Relaxed point defects in Ba2ScInTe5 (Cmc21)

Each is one defect in a periodic cell, named by the atoms that it adds and removes. Nearby atoms may have rearranged, and its site needn't be the most stable one. Unless it was free, the lattice is the bulk crystal's, which may come from another functional.

Te in place of one Ba atom (Ba11In6Sc6Te31, charge +2), loosely relaxed in r2SCAN+rVV10:
54
Lattice="-6.7121 -10.0275 0 6.7121 -10.0275 0 0 0 14.1004" pbc="T T T"
Te -0.04 -16.978 0.085
Te 0.013 -14.16 0.371
Te -2.235 -4.179 0.413
Te 2.257 -4.181 0.41
Te -2.202 -11.103 1.828
Te 2.212 -11.122 1.823
Te 0.014 -1.214 1.783
Te 4.678 -7.021 2.241
Sc -2.335 -14.108 2.347
Sc 2.351 -14.137 2.35
Te -4.683 -7.029 2.271
Sc 0.011 -4.276 2.293
Te 0.009 -7.135 2.542
In -4.489 -11.257 3.465
In 4.501 -11.27 3.451
In 0.005 -11.143 3.562
Te 0.008 -13.905 4.367
Te -2.24 -3.973 4.4
Te 2.274 -3.974 4.399
Ba -0.004 -17.377 5.244
Ba -2.237 -7.433 5.232
Ba 2.207 -7.441 5.281
Te 4.481 -9.955 5.835
Te -4.482 -9.959 5.855
Te -0.011 -9.962 6.016
Ba -2.244 -12.486 7.045
Ba 2.254 -12.474 7.035
Ba 0.004 -2.399 7.047
Te 2.262 -15.922 7.522
Te -0.015 -5.863 7.459
Te -2.249 -15.932 7.566
Te 0.008 -18.974 8.882
Te -2.289 -8.944 8.949
Te 2.296 -8.939 8.967
Sc 0.035 -15.829 9.417
Sc -2.204 -5.853 9.392
Sc 2.156 -5.851 9.36
Te -4.482 -13.051 9.603
Te 0.016 -12.981 9.602
Te 4.499 -13.041 9.598
In -0.005 -8.953 10.555
In -4.539 -8.867 10.646
In 4.561 -8.87 10.648
Te 0.002 -6.19 11.455
Te -2.054 -16.168 11.604
Te 2.13 -16.156 11.568
Ba -2.293 -12.597 12.188
Ba 2.323 -12.584 12.192
Ba 0.01 -2.637 12.255
Te 0.003 -10.153 13.009
Te -4.563 -10.059 13.075
Te 4.591 -10.042 13.09
Ba -2.245 -7.63 13.981
Ba 2.23 -7.63 13.963

Te in place of one Ba atom (Ba11In6Sc6Te31, charge -2), relaxed in r2SCAN+rVV10:
54
Lattice="-6.7121 -10.0275 0 6.7121 -10.0275 0 0 0 14.1004" pbc="T T T"
Ba 2.591 -7.734 0.134
Te 0.01 -14.339 0.422
Te 2.324 -4.255 0.379
Te -2.198 -4.23 0.406
Te 0.134 -1.547 1.651
Te 2.256 -11.164 1.76
Te -2.203 -10.933 1.799
Te -1.071 -18.42 1.9
Sc -2.1 -13.869 2.186
Sc 2.326 -14.263 2.359
Sc 0.016 -4.402 2.36
Te 0.052 -7.225 2.559
Te -4.373 -6.991 2.619
Te 4.111 -6.462 3.08
In 4.617 -10.776 3.233
In -4.49 -11.167 3.427
In 0.064 -11.076 3.46
Te -2.171 -3.779 4.349
Te 0.056 -13.791 4.383
Te 2.249 -3.848 4.424
Ba 0.004 -17.353 5.177
Ba -2.239 -7.256 5.224
Ba 2.091 -7.445 5.508
Te -4.475 -9.921 5.85
Te 4.465 -9.939 5.848
Te -0.11 -9.967 5.942
Ba -2.27 -12.469 6.983
Ba 2.244 -12.421 6.958
Ba -0.003 -2.368 6.974
Te 2.209 -15.834 7.438
Te -2.236 -15.871 7.473
Te -0.023 -5.77 7.51
Te 0.019 -18.957 8.828
Te -2.266 -8.932 8.841
Te 2.243 -8.96 8.857
Sc -0.009 -15.833 9.363
Sc -2.284 -5.777 9.371
Sc 2.257 -5.791 9.397
Te -4.455 -12.976 9.57
Te -0.001 -12.981 9.56
Te 4.469 -12.973 9.552
In -0.018 -8.867 10.509
In 4.515 -8.872 10.539
In -4.495 -8.88 10.571
Te -2.271 -16.186 11.402
Te 2.255 -16.169 11.379
Te -0.017 -6.161 11.425
Ba 0.051 -2.717 12.236
Ba 2.221 -12.758 12.258
Ba -2.197 -12.672 12.26
Te 4.5 -10.281 12.824
Te 0.067 -10.065 12.945
Te -4.497 -10.142 12.951
Ba -2.329 -7.623 14.052

Te in place of one Ba atom (Ba11In6Sc6Te31, charge -4), relaxed in r2SCAN+rVV10:
54
Lattice="-6.7121 -10.0275 0 6.7121 -10.0275 0 0 0 14.1004" pbc="T T T"
Ba -2.227 -7.577 0.036
Te -0.012 -14.234 0.34
Te -2.22 -4.151 0.41
Te 2.221 -4.162 0.372
Te 2.096 -11.26 1.646
Te -2.284 -11.03 1.861
Te -0.095 -1.214 1.918
Sc -2.235 -14.131 2.23
Sc 2.266 -14.23 2.316
Te 4.438 -6.885 2.266
Sc -0.051 -4.18 2.372
Te -4.5 -7.042 2.519
Te 0.051 -7.066 2.569
In 0.004 -11.33 3.454
In -4.562 -11.131 3.518
In 4.229 -10.767 3.79
Te -0.033 -14.021 4.363
Te -2.227 -3.919 4.386
Te 2.288 -3.903 4.362
Te -1.018 -18.291 4.766
Ba 2.481 -7.469 5.169
Ba -2.309 -7.366 5.167
Te 0.073 -9.959 5.844
Te -4.4 -10.002 5.988
Te 4.596 -9.96 6.8
Ba 2.299 -12.511 6.876
Ba -2.177 -12.472 7.004
Ba 0.088 -2.518 6.962
Te 2.256 -15.911 7.527
Te 0.04 -5.925 7.492
Te -2.249 -15.854 7.596
Te -2.253 -8.898 8.913
Te 0.079 -18.947 8.96
Te 2.182 -8.949 8.991
Sc 0.038 -15.857 9.354
Sc -2.233 -5.769 9.378
Sc 2.262 -5.804 9.4
Te -4.456 -12.969 9.641
Te 0.058 -12.981 9.601
Te 4.511 -12.949 9.619
In 4.505 -8.923 10.55
In -0.066 -8.81 10.615
In -4.446 -8.768 10.651
Te -2.206 -16.21 11.48
Te 2.33 -16.069 11.534
Te -0.031 -6.079 11.509
Ba -2.222 -12.69 12.272
Ba 2.239 -12.622 12.3
Ba 0.019 -2.584 12.33
Te -4.411 -10.101 13.04
Te -0.043 -10.101 13.01
Te 4.467 -10.092 13.024
Ba 2.181 -7.589 13.996
Ba 0.046 -17.658 14.071

Te in place of one Ba atom (Ba11In6Sc6Te31, charge +1, atomic moments summing to 0.6 μB), loosely relaxed in r2SCAN+rVV10:
54
Lattice="-6.7121 -10.0275 0 6.7121 -10.0275 0 0 0 14.1004" pbc="T T T"
Te -0.188 -17.051 0.049
Te 0.055 -14.27 0.409
Te -2.222 -4.199 0.44
Te 2.29 -4.181 0.415
Te 2.234 -11.175 1.808
Te -2.183 -11.128 1.826
Te 0.036 -1.192 1.771
Te 4.699 -7.064 2.284
Sc 0.042 -4.269 2.3
Sc 2.393 -14.255 2.443
Sc -2.288 -14.14 2.356
Te 0.059 -7.122 2.522
Te -4.496 -7.041 2.586
In 4.521 -11.252 3.441
In -4.473 -11.23 3.466
In 0.034 -11.158 3.545
Te 0.014 -13.896 4.402
Te 2.298 -3.953 4.394
Te -2.158 -3.919 4.443
Ba -2.236 -7.407 5.215
Ba 0.02 -17.397 5.27
Ba 2.193 -7.423 5.268
Te 4.469 -9.938 5.829
Te -4.467 -9.979 5.883
Te -0.014 -9.955 5.986
Ba 2.254 -12.445 7.043
Ba -2.236 -12.459 7.054
Ba -0.002 -2.371 7.075
Te -0.029 -5.838 7.449
Te -2.273 -15.896 7.466
Te 2.244 -15.892 7.516
Te -0.003 -18.98 8.869
Te 2.26 -8.968 8.92
Te -2.293 -8.924 8.926
Sc 2.176 -5.811 9.348
Sc -0.028 -15.817 9.37
Sc -2.214 -5.839 9.366
Te -4.485 -13.003 9.6
Te 0.024 -12.97 9.606
Te 4.477 -13.025 9.625
In -0.017 -8.935 10.547
In -4.541 -8.863 10.634
In 4.52 -8.854 10.602
Te -2.3 -16.113 11.358
Te -0.05 -6.179 11.441
Te 2.03 -16.172 11.553
Ba -2.252 -12.637 12.207
Ba 2.31 -12.617 12.248
Ba 0.02 -2.654 12.263
Te -4.518 -10.12 13.028
Te 0.01 -10.127 13.004
Te 4.61 -10.025 13.052
Ba 2.263 -7.606 13.947
Ba -2.327 -7.639 14.068

Te in place of one Ba atom (Ba11In6Sc6Te31, charge -1, atomic moments summing to 0.6 μB), relaxed in r2SCAN+rVV10:
54
Lattice="-6.7121 -10.0275 0 6.7121 -10.0275 0 0 0 14.1004" pbc="T T T"
Ba 2.477 -7.663 0.016
Te 0.021 -14.264 0.415
Te -2.222 -4.242 0.414
Te 2.311 -4.222 0.384
Te 0.13 -1.611 1.667
Te -0.739 -18.32 1.848
Te 2.306 -11.062 1.777
Te -2.194 -10.925 1.81
Sc -2.11 -13.851 2.188
Sc 2.279 -14.16 2.319
Sc -0.004 -4.441 2.373
Te 0.019 -7.253 2.542
Te -4.504 -6.978 2.588
Te 4.193 -6.537 2.958
In 4.696 -10.77 3.235
In -4.473 -11.233 3.439
In 0.085 -11.046 3.479
Te -2.215 -3.842 4.331
Te 0.033 -13.786 4.363
Te 2.289 -3.923 4.4
Ba -2.266 -7.308 5.233
Ba -0.016 -17.356 5.315
Ba 2.113 -7.448 5.471
Te -4.501 -9.956 5.842
Te 4.47 -9.953 5.834
Te -0.097 -9.96 5.97
Ba -2.27 -12.464 7.012
Ba 2.241 -12.433 6.97
Ba -0.014 -2.417 6.973
Te -2.248 -15.866 7.482
Te 2.216 -15.847 7.458
Te -0.034 -5.817 7.498
Te 0.006 -18.965 8.854
Te 2.267 -8.974 8.872
Te -2.278 -8.946 8.855
Sc -0.011 -15.833 9.387
Sc -2.28 -5.788 9.379
Sc 2.243 -5.797 9.395
Te -4.481 -12.985 9.567
Te 0.007 -12.982 9.569
Te 4.47 -12.977 9.555
In -0.014 -8.887 10.496
In -4.506 -8.874 10.589
In 4.52 -8.857 10.584
Te -2.279 -16.163 11.409
Te 2.255 -16.161 11.388
Te -0.006 -6.178 11.435
Ba -2.22 -12.653 12.231
Ba 2.24 -12.714 12.245
Ba 0.026 -2.709 12.222
Te 4.519 -10.217 12.914
Te 0.045 -10.072 12.946
Te -4.531 -10.14 12.971
Ba -2.352 -7.633 14.003

Te in place of one Sc atom (Ba12In6Sc5Te31, charge +1), relaxed in r2SCAN+rVV10:
54
Lattice="-6.7121 -10.0275 0 6.7121 -10.0275 0 0 0 14.1004" pbc="T T T"
Ba -2.232 -7.664 0.034
Ba 2.228 -7.67 0.035
Te 0.006 -14.219 0.437
Te -2.229 -4.222 0.45
Te 2.233 -4.215 0.451
Te -2.234 -11.106 1.837
Te 2.256 -11.106 1.837
Te 0.009 -1.122 1.836
Sc -2.23 -14.262 2.336
Sc 2.239 -14.26 2.339
Sc 0.002 -4.239 2.343
Te -4.488 -7.073 2.577
Te -0.006 -7.085 2.589
Te 4.481 -7.075 2.577
In -4.47 -11.203 3.514
In 0.009 -11.188 3.498
In 4.489 -11.194 3.516
Te 0.003 -13.895 4.411
Te -2.249 -3.891 4.428
Te 2.256 -3.9 4.426
Ba -0.003 -17.386 5.213
Ba -2.241 -7.425 5.197
Ba 2.234 -7.415 5.194
Te -4.504 -9.938 5.928
Te 0.003 -9.947 5.926
Te 4.501 -9.933 5.933
Ba -2.265 -12.372 7.016
Ba 2.271 -12.375 7.018
Ba 0.003 -2.433 7.029
Te 0.001 -5.871 7.448
Te -2.273 -15.8 7.466
Te 2.276 -15.804 7.471
Te 0.009 -19.076 8.886
Te -2.224 -8.987 8.875
Te 2.233 -8.974 8.872
Te -0.001 -15.812 9.358
Sc -2.153 -5.792 9.398
Sc 2.154 -5.791 9.399
Te -4.475 -12.986 9.634
Te 4.487 -12.989 9.633
Te 0 -12.979 9.653
In 4.467 -8.902 10.55
In -4.457 -8.899 10.555
In 0.005 -8.862 10.554
Te -2.34 -16.18 11.427
Te 2.338 -16.175 11.432
Te 0 -6.156 11.483
Ba -2.275 -12.695 12.346
Ba 2.282 -12.691 12.344
Ba 0.003 -2.648 12.299
Te -4.486 -10.103 12.996
Te -0.004 -10.144 12.955
Te 4.483 -10.103 12.992
Ba -0.003 -17.642 14.094

Te in place of one Sc atom (Ba12In6Sc5Te31, charge -1), relaxed in r2SCAN+rVV10:
54
Lattice="-6.7121 -10.0275 0 6.7121 -10.0275 0 0 0 14.1004" pbc="T T T"
Ba -2.257 -7.718 0.048
Ba 2.254 -7.716 0.046
Te 0 -14.208 0.454
Te -2.238 -4.214 0.466
Te 2.238 -4.215 0.466
Te -2.252 -11.114 1.832
Te 2.264 -11.113 1.835
Te 0.003 -1.05 1.79
Sc -2.24 -14.269 2.344
Sc 2.241 -14.272 2.343
Sc 0.001 -4.217 2.325
Te -4.533 -7.069 2.613
Te -0.002 -7.061 2.567
Te 4.523 -7.067 2.614
In -4.508 -11.171 3.496
In 0.003 -11.169 3.479
In 4.512 -11.171 3.501
Te 0.001 -13.877 4.42
Te -2.217 -3.863 4.392
Te 2.215 -3.863 4.391
Ba -2.197 -7.456 5.17
Ba 2.19 -7.448 5.174
Ba -0.001 -17.236 5.404
Te 0.002 -9.996 5.933
Te -4.518 -9.921 5.917
Te 4.512 -9.919 5.923
Ba -2.309 -12.423 7.028
Ba 2.31 -12.424 7.035
Ba 0.002 -2.44 7.079
Te -2.728 -15.824 7.485
Te 2.739 -15.827 7.5
Te 0.001 -5.882 7.487
Te 0.016 -15.567 8.54
Te 0.009 -19.099 8.814
Te -2.221 -9.046 8.928
Te 2.237 -9.031 8.925
Te -0.003 -12.902 9.54
Sc -2.061 -5.838 9.569
Sc 2.082 -5.84 9.558
Te -4.506 -12.999 9.677
Te 4.515 -13.002 9.683
In -4.52 -8.741 10.534
In 4.536 -8.741 10.533
In 0.009 -8.939 10.583
Te -2.485 -16.216 11.628
Te 2.497 -16.217 11.634
Te 0.01 -6.231 11.631
Ba -2.265 -12.748 12.276
Ba 2.268 -12.745 12.276
Ba 0.004 -2.658 12.323
Te -4.488 -10.13 12.921
Te 4.48 -10.129 12.919
Te -0.003 -10.218 12.988
Ba -0.003 -17.625 14.007

Te in place of one In atom (Ba12In5Sc6Te31, charge +1), loosely relaxed in r2SCAN+rVV10:
54
Lattice="-6.7121 -10.0275 0 6.7121 -10.0275 0 0 0 14.1004" pbc="T T T"
Ba -0.003 -17.612 0.007
Te -0.001 -14.171 0.43
Te -2.188 -4.253 0.41
Te 2.188 -4.261 0.408
Te -2.461 -11.131 1.714
Te 2.459 -11.111 1.719
Te 0.003 -1.109 1.804
Sc -2.304 -14.204 2.267
Sc 2.304 -14.202 2.263
Sc 0 -4.278 2.336
Te -0.001 -7.242 2.608
Te -4.505 -6.981 2.617
Te 4.499 -6.986 2.615
Te -0.004 -10.734 3.427
In -4.55 -11.203 3.525
In 4.553 -11.196 3.525
Te -0.009 -13.475 4.294
Te -2.223 -3.897 4.383
Te 2.219 -3.901 4.384
Ba -0.002 -17.443 5.278
Ba -2.265 -7.334 5.279
Ba 2.266 -7.332 5.278
Te -4.453 -9.958 5.933
Te 4.459 -9.96 5.936
Te 0.013 -9.894 6.125
Ba 0.004 -2.424 7.048
Ba 2.263 -12.452 7.078
Ba -2.25 -12.442 7.084
Te -2.214 -15.86 7.482
Te 2.213 -15.864 7.484
Te 0 -5.854 7.506
Te -0.002 -18.99 8.858
Te -2.253 -8.964 8.888
Te 2.246 -8.974 8.887
Sc -0.002 -15.848 9.399
Sc -2.236 -5.825 9.399
Sc 2.236 -5.822 9.396
Te -4.475 -13.019 9.624
Te 0.007 -13.005 9.636
Te 4.485 -13.019 9.625
In -4.499 -8.908 10.56
In -0.004 -8.908 10.553
In 4.494 -8.913 10.56
Te -2.24 -16.215 11.457
Te 2.236 -16.211 11.46
Te 0.001 -6.199 11.463
Ba -2.248 -12.709 12.265
Ba 2.252 -12.703 12.266
Ba 0.004 -2.707 12.251
Te -4.529 -10.145 12.986
Te -0.006 -10.148 12.982
Te 4.526 -10.146 12.989
Ba -2.271 -7.685 14.087
Ba 2.264 -7.687 14.087

Ba in place of one Te atom (Ba13In6Sc6Te29, charge +2), relaxed in r2SCAN+rVV10:
54
Lattice="-6.7121 -10.0275 0 6.7121 -10.0275 0 0 0 14.1004" pbc="T T T"
Ba -0.003 -17.557 0.012
Te -0.001 -14.114 0.386
Te -2.225 -4.121 0.417
Te 2.232 -4.126 0.419
Te -2.223 -11.027 1.88
Te 2.221 -11.049 1.876
Te 0.009 -1.072 1.851
Sc -2.208 -14.188 2.258
Sc 2.21 -14.189 2.255
Sc 0.004 -4.247 2.287
Te -4.388 -7.007 2.466
Te 4.384 -7.005 2.47
Te -0.007 -7.069 2.583
In -4.482 -11.283 3.471
In 4.488 -11.295 3.456
In 0 -11.095 3.576
Te 0.009 -13.865 4.369
Te -2.295 -3.96 4.374
Te 2.309 -3.954 4.377
Ba 0.002 -17.274 4.765
Ba -2.258 -7.427 5.22
Ba 2.246 -7.422 5.211
Te -4.483 -10.018 5.899
Te 4.477 -10.016 5.873
Te 0.003 -9.952 6.055
Ba 0.006 -2.85 6.802
Ba -2.224 -12.515 6.978
Ba 2.241 -12.515 6.989
Te -2.054 -16.051 7.579
Te 2.046 -16.051 7.586
Te 0.001 -6.121 7.558
Ba -0.025 -18.954 8.012
Te -2.431 -8.967 9.092
Te 2.429 -9.009 9.082
Sc -2.247 -5.872 9.437
Sc 2.257 -5.876 9.437
Te -4.505 -13.04 9.517
Te 4.527 -13.021 9.528
Sc -0.005 -15.437 9.585
Te 0.004 -12.709 9.62
In -0.001 -8.916 10.573
In 4.714 -8.865 10.849
In -4.733 -8.834 10.843
Te 0.005 -6.149 11.444
Te -2.223 -16.087 11.513
Te 2.22 -16.063 11.509
Ba 0.009 -2.619 12.247
Ba -2.279 -12.575 12.261
Ba 2.287 -12.563 12.266
Te -0.008 -10.097 13.036
Te -4.488 -10.105 13.226
Te 4.494 -10.108 13.243
Ba -2.2 -7.564 14.035
Ba 2.193 -7.571 14.044

Ba in place of one Te atom (Ba13In6Sc6Te29, charge +4), loosely relaxed in r2SCAN+rVV10:
54
Lattice="-6.7121 -10.0275 0 6.7121 -10.0275 0 0 0 14.1004" pbc="T T T"
Ba 0.002 -14.661 0.506
Te -2.285 -4.138 0.462
Te 2.305 -4.139 0.466
Te -2.194 -11.315 1.799
Te 2.225 -11.32 1.791
Te 0.01 -1.253 1.772
Sc 0.008 -4.311 2.287
Te -2.127 -16.863 2.399
Te 2.133 -16.867 2.403
Te 0.001 -7.152 2.525
Sc -2.717 -14.127 2.759
Sc 2.742 -14.136 2.753
In -4.493 -11.17 3.468
In 4.51 -11.177 3.47
In 0.016 -11.008 3.515
Te 0.013 -13.89 4.101
Te -1.967 -3.839 4.61
Te 1.985 -3.836 4.61
Ba 0 -17.271 5.25
Ba -2.225 -7.358 5.224
Ba 2.228 -7.358 5.223
Te -4.456 -9.846 5.825
Te 4.462 -9.849 5.826
Te 0.007 -9.926 5.994
Ba -2.273 -12.407 7.004
Ba 2.287 -12.411 7.005
Ba 0.007 -2.187 7.114
Te 0.002 -5.792 7.461
Te -2.261 -15.86 7.552
Te 2.267 -15.862 7.551
Te 0.002 -18.875 8.886
Te -2.259 -8.884 8.931
Te 2.266 -8.887 8.934
Sc 0.003 -15.797 9.407
Sc -2.153 -5.814 9.361
Sc 2.155 -5.812 9.356
Te 0.008 -12.935 9.493
Te -4.527 -13 9.552
Te 4.547 -13.001 9.555
In 0.003 -9.006 10.593
In -4.507 -8.794 10.583
In 4.513 -8.794 10.586
Te 0.003 -6.215 11.465
Te -2.063 -16.116 11.678
Te 2.077 -16.115 11.672
Ba -2.313 -12.621 11.938
Ba 2.329 -12.626 11.939
Ba 0.009 -2.699 12.247
Te -4.354 -10.201 12.922
Te 4.364 -10.2 12.924
Te 0.009 -10.249 13.053
Ba -2.218 -7.607 14.007
Ba 2.226 -7.605 14.011
Ba 0.002 -18.262 14.095

Ba in place of one Te atom (Ba13In6Sc6Te29, charge -2), relaxed in r2SCAN+rVV10:
54
Lattice="-6.7121 -10.0275 0 6.7121 -10.0275 0 0 0 14.1004" pbc="T T T"
Ba 2.295 -7.82 0.098
Ba -0.036 -18.583 0.502
Te 2.072 -4.429 0.455
Te -2.216 -4.191 0.5
Ba 0.104 -14.817 0.652
Te -1.793 -12.137 0.943
Te 1.899 -11.686 1.609
Te 0.344 -1.374 2.154
Te -2.129 -16.725 2.52
Te -4.497 -6.891 2.53
Sc 0.016 -4.264 2.46
Te 0 -7.243 2.598
In 4.334 -10.139 2.703
Sc 2.748 -14.073 2.812
Sc -2.796 -13.967 2.798
In -0.471 -10.691 3.265
In -3.804 -11.271 3.596
Te -0.028 -13.796 4.292
Te -2.024 -3.936 4.673
Te 1.931 -4.054 4.757
Ba -0.036 -17.297 5.34
Ba -2.237 -7.466 5.277
Ba 2.232 -7.424 5.296
Te 4.456 -9.94 5.638
Te -4.561 -9.858 5.962
Te 0.074 -9.89 6.2
Ba -2.26 -12.383 6.94
Ba 2.292 -12.393 6.875
Ba -0.069 -2.198 7.003
Te 2.261 -15.815 7.548
Te -0.105 -5.77 7.475
Te -2.249 -15.83 7.692
Te 2.116 -8.914 8.685
Te -2.37 -8.891 8.845
Te -0.099 -18.835 8.912
Sc 2.018 -5.854 9.264
Sc -2.24 -5.749 9.429
Sc 0.096 -15.772 9.471
Te -4.61 -13.029 9.519
Te 0.091 -12.917 9.491
Te 4.501 -12.943 9.608
In -0.076 -8.804 10.386
In 4.304 -8.471 10.521
In -4.58 -8.754 10.569
Te 0.069 -6.135 11.466
Te 2.346 -16.069 11.583
Ba -2.306 -12.654 11.835
Te -1.61 -16.077 11.962
Ba 2.298 -12.568 12.143
Ba 0.026 -2.673 12.374
Te -0.016 -10.083 12.764
Te 4.443 -10.142 12.763
Te -4.347 -10.144 12.911
Ba -2.181 -7.588 14.049

Ba in place of one Te atom (Ba13In6Sc6Te29, charge +1, atomic moments summing to 0.6 μB), loosely relaxed in r2SCAN+rVV10:
54
Lattice="-6.7121 -10.0275 0 6.7121 -10.0275 0 0 0 14.1004" pbc="T T T"
Te -0.001 -14.127 0.389
Te -2.216 -4.127 0.426
Te 2.223 -4.131 0.427
Te 0.013 -1.06 1.843
Te 2.208 -11.053 1.866
Te -2.217 -11.046 1.875
Sc -2.211 -14.191 2.26
Sc 2.214 -14.191 2.256
Sc 0.003 -4.249 2.291
Te -4.393 -7.012 2.477
Te 4.389 -7.011 2.48
Te -0.009 -7.073 2.593
In 4.482 -11.295 3.438
In -4.479 -11.284 3.468
In -0.001 -11.118 3.573
Te 0.008 -13.89 4.379
Te -2.295 -3.955 4.382
Te 2.307 -3.954 4.384
Ba 0.002 -17.31 4.827
Ba 2.25 -7.418 5.243
Ba -2.261 -7.421 5.255
Te -4.483 -10.018 5.891
Te 4.468 -10.02 5.85
Te 0.004 -9.96 6.04
Ba 0.007 -2.82 6.818
Ba -2.217 -12.514 7.003
Ba 2.233 -12.523 7.008
Te 0.002 -6.074 7.55
Te 2.041 -16.051 7.595
Te -2.049 -16.045 7.585
Ba -0.047 -18.948 8.013
Te 2.378 -8.97 9.061
Te -2.365 -8.939 9.067
Te -4.507 -13.034 9.521
Te 4.532 -13.012 9.527
Sc -2.253 -5.888 9.454
Sc 2.264 -5.897 9.452
Sc -0.004 -15.467 9.639
Te 0.007 -12.726 9.638
In 0.006 -8.897 10.553
In -4.785 -8.864 10.747
In 4.775 -8.903 10.78
Te -2.24 -16.077 11.536
Te 2.243 -16.056 11.532
Te 0.005 -6.125 11.462
Ba -2.287 -12.572 12.262
Ba 2.296 -12.566 12.265
Ba 0.008 -2.566 12.253
Te -0.002 -10.097 13.014
Te -4.455 -10.082 13.196
Te 4.451 -10.09 13.235
Ba -2.195 -7.568 14.015
Ba 2.186 -7.571 14.025
Ba -0.001 -17.576 14.078

Ba in place of one Te atom (Ba13In6Sc6Te29, charge -1, atomic moments summing to 0.6 μB), relaxed in r2SCAN+rVV10:
54
Lattice="-6.7121 -10.0275 0 6.7121 -10.0275 0 0 0 14.1004" pbc="T T T"
Ba 0.016 -18.573 0.401
Te 2.048 -4.274 0.497
Te -2.303 -4.18 0.504
Ba 0.206 -14.994 0.552
Te -1.527 -12.293 0.889
Te 1.949 -11.524 1.741
Te 0.186 -1.343 2.055
Te 4.571 -6.829 2.469
Sc -0.033 -4.255 2.474
Te 0.018 -7.191 2.584
Te -4.485 -6.908 2.551
Sc -2.74 -14.02 2.74
Sc 2.7 -14.051 2.848
In 4.341 -10.278 2.898
In -0.594 -10.57 3.281
In -3.86 -11.237 3.422
Te -0.045 -13.805 4.24
Te 1.972 -4.002 4.708
Te -2.039 -3.932 4.688
Ba -0.014 -17.292 5.314
Ba -2.23 -7.491 5.271
Ba 2.209 -7.409 5.295
Te 4.457 -9.911 5.718
Te -4.543 -9.91 5.875
Te 0.067 -9.89 6.209
Ba -2.245 -12.369 6.949
Ba 2.265 -12.398 6.885
Ba -0.06 -2.223 7.001
Te -0.104 -5.786 7.496
Te 2.251 -15.837 7.562
Te -2.241 -15.819 7.67
Te 2.254 -8.847 8.794
Te -0.033 -18.88 8.921
Te -2.342 -8.89 8.854
Sc 2.041 -5.786 9.277
Sc -2.258 -5.75 9.44
Sc 0.061 -15.789 9.456
Te -4.619 -12.978 9.515
Te 0.097 -12.938 9.505
Te 4.47 -12.939 9.624
In -0.033 -8.788 10.385
In -4.529 -8.799 10.608
In 4.431 -8.637 10.574
Te 0.043 -6.094 11.46
Te 2.26 -16.091 11.619
Ba -2.295 -12.628 11.805
Te -1.802 -16.118 11.889
Ba 2.266 -12.558 12.171
Ba -0.014 -2.659 12.37
Te -0.004 -10.042 12.772
Te 4.382 -10.151 12.876
Te -4.305 -10.196 12.953
Ba 2.245 -7.663 14.095
Ba -2.179 -7.576 14.066

Ba in place of one Sc atom (Ba13In6Sc5Te30, charge -1), loosely relaxed in r2SCAN+rVV10:
54
Lattice="-6.7121 -10.0275 0 6.7121 -10.0275 0 0 0 14.1004" pbc="T T T"
Ba -2.219 -7.671 0.033
Ba 2.212 -7.67 0.034
Te 0.003 -14.219 0.412
Te -2.234 -4.187 0.437
Te 2.24 -4.187 0.437
Te -2.24 -11.089 1.829
Te 2.257 -11.089 1.829
Te 0.009 -1.039 1.787
Sc -2.24 -14.254 2.313
Sc 2.247 -14.253 2.313
Sc 0.004 -4.195 2.309
Te -4.502 -7.056 2.58
Te 4.494 -7.058 2.578
Te -0.003 -7.027 2.569
In -4.496 -11.176 3.488
In 0.007 -11.174 3.487
In 4.51 -11.177 3.489
Te 0.001 -13.886 4.377
Te -2.22 -3.86 4.366
Te 2.224 -3.859 4.365
Ba -2.216 -7.413 5.175
Ba 2.21 -7.412 5.173
Ba -0.001 -17.337 5.302
Te 0 -9.952 5.916
Te -4.502 -9.936 5.911
Te 4.507 -9.933 5.91
Ba -2.261 -12.391 7.04
Ba 2.269 -12.387 7.039
Ba 0.005 -2.451 7.045
Te -2.461 -15.827 7.326
Te 2.464 -15.825 7.329
Te 0.002 -5.872 7.432
Te 0.006 -19.193 8.906
Te -2.26 -8.922 8.856
Te 2.266 -8.928 8.859
Sc -2.179 -5.837 9.355
Sc 2.183 -5.838 9.354
Ba -0.002 -15.727 9.528
Te -4.459 -13.017 9.627
Te 4.472 -13.015 9.627
Te 0.006 -12.417 9.641
In 0.002 -9.117 10.5
In -4.468 -8.856 10.567
In 4.475 -8.864 10.567
Te 0.002 -6.261 11.412
Te -2.54 -16.253 11.649
Te 2.537 -16.248 11.651
Ba 0.003 -2.736 12.243
Ba -2.244 -12.663 12.288
Ba 2.255 -12.659 12.289
Te -4.501 -10.148 12.977
Te 4.496 -10.145 12.982
Te -0.001 -10.117 13.053
Ba -0.001 -17.654 14.08

Ba in place of one In atom (Ba13In5Sc6Te30, charge -1), loosely relaxed in r2SCAN+rVV10:
54
Lattice="-6.7121 -10.0275 0 6.7121 -10.0275 0 0 0 14.1004" pbc="T T T"
Ba -0.002 -17.628 0.033
Ba 2.27 -7.758 0.002
Te -2.19 -4.367 0.421
Te 2.185 -4.374 0.419
Te -0.001 -14.186 0.465
Te -2.626 -11.299 1.543
Te 2.627 -11.292 1.554
Te 0.002 -1.125 1.773
Sc 0 -4.275 2.304
Sc -2.242 -14.243 2.36
Sc 2.24 -14.237 2.363
Te -0.005 -7.166 2.62
Te -4.453 -7.065 2.609
Te 4.448 -7.07 2.61
Ba -0.004 -10.6 3.22
In -4.549 -11.233 3.47
In 4.555 -11.233 3.477
Te -0.003 -13.824 4.403
Te -2.203 -3.911 4.416
Te 2.204 -3.91 4.413
Ba -0.001 -17.287 5.237
Ba -2.233 -7.348 5.367
Ba 2.228 -7.349 5.364
Te -4.484 -9.946 5.864
Te 4.489 -9.945 5.869
Te 0.005 -9.823 6.339
Ba -2.208 -12.386 7.041
Ba 2.218 -12.39 7.043
Ba 0.001 -2.385 7.056
Te -2.242 -15.811 7.539
Te 2.241 -15.815 7.539
Te 0.001 -5.778 7.555
Te -0.002 -18.862 8.768
Te -2.282 -8.951 8.884
Te 2.281 -8.953 8.885
Sc 0 -15.792 9.439
Sc -2.244 -5.797 9.433
Sc 2.243 -5.797 9.433
Te -4.474 -12.983 9.638
Te 4.486 -12.985 9.641
Te 0.003 -12.959 9.673
In -0.001 -8.935 10.513
In -4.538 -8.81 10.5
In 4.536 -8.812 10.499
Te -2.219 -16.152 11.507
Te 2.222 -16.151 11.511
Te -0.002 -6.237 11.481
Ba -2.289 -12.702 12.324
Ba 2.292 -12.701 12.328
Ba 0.003 -2.732 12.309
Te -4.568 -10.099 12.875
Te 4.561 -10.099 12.874
Te -0.006 -10.175 12.963
Ba -2.276 -7.75 14.096
